Relaxed surfaces of LiAl2B4N (R-3m)

Miller indices refer to the conventional cell with roughly a = 3.0 Å, c = 26.3 Å. A slab's termination, or an adsorbate's site, needn't be the most stable one. Unless it was free, the lattice is the bulk crystal's, which may come from another functional.

A (0001) slab (8 Al, 16 B, 4 Li and 4 N atoms), relaxed in r2SCAN:
32
Lattice="2.9509 0 0 0 5.111 0 0 0 32.3318" pbc="T T F"
Li 0 0.017 7.438
B 1.475 0.866 8.818
B 0 3.39 8.792
B 1.475 4.249 8.842
B 0 1.701 8.882
Al 0 0.007 10.412
Al 1.475 2.55 10.381
N 1.475 0.852 11.602
N 0 3.416 11.573
Al 0 1.7 12.792
Al 1.475 4.255 12.791
B 1.475 2.552 14.326
B 0 5.108 14.329
B 1.475 0.842 14.386
B 0 3.397 14.378
Li 0 1.707 16.171
Li 1.475 4.256 16.161
B 0 0.01 17.946
B 1.475 0.855 18.003
B 1.475 2.566 17.953
B 0 3.411 18.006
Al 0 1.708 19.541
Al 1.475 4.263 19.54
N 0 5.11 20.73
N 1.475 2.547 20.759
Al 1.475 0.845 21.919
Al 0 3.413 21.951
B 1.475 4.261 23.449
B 0 1.714 23.49
B 1.475 2.573 23.539
B 0 5.097 23.514
Li 1.475 0.835 24.894

A (0001) slab (4 Al, 8 B, 2 Li and 2 N atoms), relaxed in r2SCAN with the first 7 atoms held:
16
Lattice="2.9509 0 0 -1.4754 2.5555 0 0 0 30.5544" pbc="T T F"
B 0 0 12.611
B 0 1.704 12.556
Li 1.475 0.852 14.389
B 0 0 16.221
B 0 1.704 16.166
Al 1.475 0.852 17.759
N 0 1.704 18.956
B 0 0 6.943
B 1.475 0.852 7.077
Al 0 1.704 8.581
N 0 0 9.837
Al 1.475 0.852 10.971
Al 0 0 20.147
B 1.475 0.852 21.703
B 0 1.704 21.742
Li 0 0 23.217
